Relaxed structures: R-3 CrBr3(0001) on R-3m NiBr2(0001)

1 cell of CrBr3(0001) on 3 of NiBr2(0001), with [1-210] along [1-100]; the film is strained by −0.2% and −0.2% in the plane and +0.3% along its normal. The learned potential PET-MAD placed the film on the substrate, for up to three pairs of terminations. DFT then relaxed up to 6 Å on each side of the interface, with the rest of the substrate held and the rest of the film rigid, and the same atoms of each slab alone.

The interface (36 Br, 6 Cr and 9 Ni atoms), relaxed in r2SCAN+rVV10:
51
Lattice="0 6.3097 0 -5.4643 -3.1548 0 0 0 48" pbc="T T F"
Br -3.643 0 7.276
Br 0 0 7.276
Br -1.821 3.155 7.276
Ni -3.643 -2.103 8.695
Ni -1.821 1.052 8.695
Ni 0 4.206 8.695
Br -1.821 -1.052 10.114
Br -3.643 2.103 10.114
Br 0 2.103 10.114
Br -3.643 -2.103 13.347
Br -1.821 1.052 13.347
Br 0 4.206 13.347
Ni -1.821 -1.052 14.766
Ni -3.643 2.103 14.766
Ni 0 2.103 14.766
Br -3.643 0 16.185
Br 0 0 16.185
Br -1.821 3.155 16.185
Br -1.821 -1.052 19.418
Br -3.643 2.103 19.418
Br 0 2.103 19.418
Ni -3.643 0 20.837
Ni 0 0 20.837
Ni -1.821 3.155 20.837
Br -3.643 -2.103 22.256
Br -1.821 1.052 22.256
Br 0 4.206 22.256
Br -3.962 2.082 25.572
Br -0.119 2.091 25.572
Br -2.033 5.068 25.572
Cr -3.859 -2.177 27.007
Cr -0.216 4.132 27.015
Br -3.957 -0.136 28.449
Br -2.043 3.196 28.449
Br -0.114 6.182 28.449
Br -1.94 -1.064 31.71
Br -3.854 1.914 31.71
Br -0.319 2.083 31.71
Cr -0.216 4.132 33.144
Cr -2.038 0.977 33.152
Br -0.314 -0.136 34.586
Br -3.864 0.041 34.586
Br -1.935 3.027 34.586
Br -2.14 -1.072 37.847
Br -0.212 1.914 37.847
Br -3.762 2.091 37.847
Cr -3.859 -2.177 39.29
Cr -2.038 0.978 39.282
Br -3.757 -0.128 40.724
Br -0.221 0.041 40.724
Br -2.135 3.019 40.724

The strained slab of R-3 CrBr3(0001) alone (18 Br and 6 Cr atoms), relaxed in r2SCAN+rVV10:
24
Lattice="0 6.3097 0 -5.4643 -3.1548 0 0 0 28.8" pbc="T T F"
Br -3.962 2.082 6.824
Br -0.119 2.091 6.824
Br -2.033 5.068 6.824
Cr -3.859 -2.177 8.259
Cr -0.216 4.132 8.267
Br -3.957 -0.136 9.701
Br -2.043 3.196 9.701
Br -0.114 6.182 9.701
Br -1.94 -1.064 12.962
Br -3.854 1.914 12.962
Br -0.319 2.083 12.962
Cr -2.038 0.977 14.404
Cr -0.216 4.132 14.396
Br -0.314 -0.136 15.838
Br -3.864 0.041 15.838
Br -1.935 3.027 15.838
Br -2.14 -1.072 19.099
Br -0.212 1.914 19.099
Br -3.762 2.091 19.099
Cr -3.859 -2.177 20.541
Cr -2.038 0.978 20.534
Br -3.757 -0.128 21.976
Br -0.221 0.041 21.976
Br -2.135 3.019 21.976
